Relaxed structures: BePr3PSe4

In BePr3PSe4, every Se atom was replaced by S or Te. Each began in the structure of BePr3PSe4, and the atoms and the lattice relaxed within its symmetry.

BePr3PS4 (P-43m), held on the lattice of BePr3PSe4, spin-polarized, relaxed in PBEsol (VASP):
{"group": "P-43m", "cell": {"a": 6.196}, "sites": [["Be", "1b", 0.5, 0.5, 0.5], ["P", "1a", 0, 0, 0], ["Pr", "3d", 0, 0, 0.5], ["S", "4e", 0.2995, 0.2995, 0.2995]]}
